Relaxed surfaces of BaLa2O4 (Fd-3m)

Miller indices refer to the conventional cell with roughly a = 10.5 Å. A slab's termination, or an adsorbate's site, needn't be the most stable one. Unless it was free, the lattice is the bulk crystal's, which may come from another functional.

A (100) slab (8 Ba, 16 La and 32 O atoms), relaxed in r2SCAN with the first 26 atoms held:
56
Lattice="7.4204 0 0 0 14.8408 0 0 0 26.294" pbc="T T F"
O 1.589 1.855 11.647
O 5.831 1.855 11.647
O 1.589 9.275 11.647
O 5.831 9.275 11.647
La 0 0 11.835
La 0 3.71 11.835
La 0 7.42 11.835
La 0 11.131 11.835
O 1.589 5.565 12.023
O 5.831 5.565 12.023
O 1.589 12.986 12.023
O 5.831 12.986 12.023
Ba 3.71 1.855 13.147
Ba 3.71 9.275 13.147
O 0 3.976 14.271
O 0 7.154 14.271
O 0 11.397 14.271
O 0 14.575 14.271
La 1.855 5.565 14.459
La 5.565 5.565 14.459
La 1.855 12.986 14.459
La 5.565 12.986 14.459
O 3.71 3.976 14.647
O 3.71 7.154 14.647
O 3.71 11.397 14.647
O 3.71 14.575 14.647
Ba 0 12.986 8.11
O 3.71 0.298 9.117
O 3.71 10.833 9.117
La 1.919 1.882 9.319
La 5.501 1.882 9.319
La 1.919 9.248 9.319
La 5.501 9.248 9.319
O 0 0.099 9.375
O 3.71 3.279 9.351
O 3.71 7.851 9.351
O 0 11.031 9.375
O 0 3.186 9.475
O 0 7.945 9.475
Ba 3.71 5.565 10.488
Ba 3.71 12.986 10.489
Ba 0 1.983 15.834
Ba 0 9.147 15.834
O 2.265 5.565 16.803
O 5.155 5.565 16.803
O 2.036 12.986 16.942
O 5.385 12.986 16.942
La 3.71 0.139 16.963
La 3.71 3.737 16.994
La 3.71 7.394 16.994
La 3.71 10.992 16.963
O 2.216 1.791 17.083
O 5.204 1.791 17.083
O 2.216 9.34 17.083
O 5.204 9.34 17.083
Ba 0 12.986 18.108

A (311) slab (16 Ba, 32 La and 64 O atoms), relaxed in r2SCAN:
112
Lattice="12.8525 0 0 4.2842 14.209 0 0 0 28.4562" pbc="T T F"
La 7.724 7.338 7.945
O 8.61 5.554 8.71
O 9.449 8.342 8.701
O 8.803 1.459 8.879
O 11.905 11.653 8.87
O 3.32 8.733 9.04
O 2.236 5.153 9.056
O 1.148 1.564 9.174
Ba 11.441 2.133 9.21
Ba 13.702 9.654 9.213
O 4.413 12.246 9.228
La 3.021 2.9 9.504
La 4.003 6.554 9.452
O 6.242 7.789 9.505
La 5.131 10.106 9.499
La 10.663 6.465 9.644
La 12.989 13.517 9.586
La 6.318 13.662 9.564
Ba 7.572 3.401 9.834
Ba 9.83 10.688 9.854
O 3.904 0.812 10.091
O 4.98 4.358 10.18
O 7.209 11.374 10.191
O 11.67 4.48 10.468
O 12.591 7.576 10.464
O 10.82 0.347 10.804
O 14.183 11.479 10.808
La 13.856 5.496 11.025
La 16.16 12.573 11.345
O 2.286 3.529 11.638
O 3.201 6.546 11.607
O 4.631 10.408 11.708
O 9.918 6.704 11.768
O 5.55 13.545 11.753
O 12.109 13.776 11.761
Ba 7.448 7.45 12.059
Ba 5.306 0.34 12.157
O 8.751 3.199 12.156
O 10.907 10.244 12.205
La 4.317 4.535 12.51
La 6.616 11.548 12.542
La 10.703 4.514 12.743
La 9.629 0.959 12.764
La 11.797 8.071 12.752
La 12.866 11.629 12.772
Ba 0.999 1.64 12.852
Ba 3.158 8.736 13.015
O 12.717 5.85 13.176
O 14.807 12.969 13.414
O 5.372 2.582 13.474
O 6.268 5.666 13.488
O 11.419 2.41 13.599
O 13.585 9.421 13.607
O 7.579 9.533 13.568
O 8.54 12.615 13.556
La 7.459 3.604 14.171
La 9.677 10.605 14.285
O 3.552 4.788 14.849
O 8.596 1.594 14.9
O 9.558 4.676 14.889
O 5.718 11.799 14.857
O 2.33 1.24 15.042
O 10.868 8.543 14.968
O 11.765 11.627 14.983
O 4.42 8.359 15.28
Ba 13.978 5.473 15.442
Ba 16.137 12.569 15.604
La 4.271 2.579 15.684
La 5.34 6.138 15.704
La 6.434 9.695 15.713
La 7.507 13.25 15.692
La 10.52 2.66 15.914
La 12.819 9.674 15.946
O 6.229 3.965 16.251
O 8.385 11.01 16.3
Ba 11.831 13.869 16.299
Ba 9.688 6.759 16.398
O 5.027 0.433 16.695
O 11.587 0.664 16.703
O 12.506 3.801 16.749
O 7.219 7.505 16.688
O 13.935 7.663 16.85
O 14.851 10.68 16.818
La 0.976 1.636 17.111
La 3.281 8.713 17.431
O 2.953 2.73 17.648
O 6.317 13.862 17.652
O 4.546 6.633 17.993
O 5.466 9.729 17.989
O 9.928 2.835 18.265
O 12.157 9.851 18.276
O 13.233 13.397 18.366
Ba 7.306 3.521 18.602
Ba 9.565 10.808 18.622
La 6.474 7.743 18.813
La 10.818 0.547 18.892
La 4.148 0.692 18.87
La 12.006 4.103 18.958
O 10.895 6.42 18.951
La 13.134 7.655 19.004
La 14.115 11.309 18.953
O 12.724 1.963 19.228
Ba 3.434 4.555 19.243
Ba 5.695 12.076 19.246
O 15.989 12.645 19.282
O 13.817 5.476 19.416
O 14.901 9.055 19.4
O 5.232 2.556 19.586
O 8.334 12.75 19.577
O 8.527 8.655 19.747
O 7.688 5.867 19.755
La 9.413 6.871 20.511

A (100) slab (4 Ba, 8 La and 16 O atoms), relaxed in r2SCAN with the first 14 atoms held:
28
Lattice="7.4204 0 0 0 7.4204 0 0 0 25.1704" pbc="T T F"
O 0.266 0 10.524
O 3.444 0 10.524
La 1.855 1.855 10.712
La 1.855 5.565 10.712
O 0.266 3.71 10.9
O 3.444 3.71 10.9
Ba 5.565 0 12.023
O 1.855 2.121 13.147
O 1.855 5.299 13.147
La 0 3.71 13.335
La 3.71 3.71 13.335
O 5.565 2.121 13.523
O 5.565 5.299 13.523
Ba 1.855 0 14.647
La 3.73 0 8.16
La 7.4 0 8.16
O 5.565 1.444 8.195
O 5.565 5.976 8.195
O 1.855 1.47 8.439
O 1.855 5.95 8.439
Ba 5.565 3.71 9.214
La 5.565 1.768 15.82
La 5.565 5.653 15.82
O 3.945 3.71 15.905
O 7.185 3.71 15.905
O 4.08 0 15.977
O 7.051 0 15.977
Ba 1.855 3.71 17.046

A (211) slab (10 Ba, 20 La and 40 O atoms), relaxed in r2SCAN with the first 26 atoms held:
70
Lattice="7.4204 0 0 0 18.1762 0 0 0 26.5104" pbc="T T F"
O 0.266 16.553 11.267
O 3.444 16.553 11.267
O 5.565 4.435 11.877
La 1.855 0 12.184
O 1.855 4.218 12.184
Ba 1.855 6.816 12.184
La 5.565 9.088 12.184
Ba 1.855 11.36 12.184
O 1.855 13.958 12.184
O 5.565 13.741 12.491
O 0.266 1.623 13.102
O 3.444 1.623 13.102
La 0 15.147 13.255
La 3.71 15.147 13.255
O 3.976 10.494 13.409
O 7.154 10.494 13.409
O 1.855 16.553 14.019
Ba 5.565 0.757 14.326
La 1.855 3.029 14.326
Ba 5.565 5.301 14.326
O 5.565 7.899 14.326
La 5.565 12.117 14.326
O 5.565 16.336 14.326
O 1.855 7.682 14.634
O 3.976 13.741 15.244
O 7.154 13.741 15.244
Ba 1.855 5.336 7.987
La 1.855 12.387 8.051
O 1.855 7.872 8.185
O 5.565 7.813 8.297
O 0.387 13.668 8.937
O 3.324 13.668 8.937
La 3.722 8.935 9.022
La 7.408 8.935 9.022
O 3.716 4.757 9.384
O 7.415 4.757 9.384
O 1.855 10.715 9.453
La 5.565 5.917 9.981
O 5.565 10.348 9.992
Ba 5.565 12.892 10.098
La 1.855 15.165 10.19
Ba 5.565 17.543 10.169
O 1.855 1.567 10.444
O 5.565 1.635 10.453
La 0.022 2.99 11.029
La 3.688 2.99 11.029
O 3.912 7.87 10.992
O 7.219 7.87 10.992
La 3.734 9.151 15.355
La 7.397 9.151 15.355
O 0.272 4.551 15.618
O 3.438 4.551 15.618
O 5.565 10.349 16.032
O 1.855 1.984 16.534
La 1.855 6.059 16.499
La 5.565 15.279 16.487
Ba 1.855 17.449 16.533
O 5.565 2.039 16.565
O 1.855 10.233 16.666
Ba 1.855 13.93 16.757
O 0.179 15.838 17.309
O 3.532 15.838 17.309
La 3.744 3.148 17.478
La 7.387 3.148 17.478
O 0.308 7.862 17.627
O 3.402 7.862 17.627
O 1.855 4.503 18.183
O 5.565 4.446 18.333
Ba 5.565 6.753 18.498
La 1.855 9.164 18.458
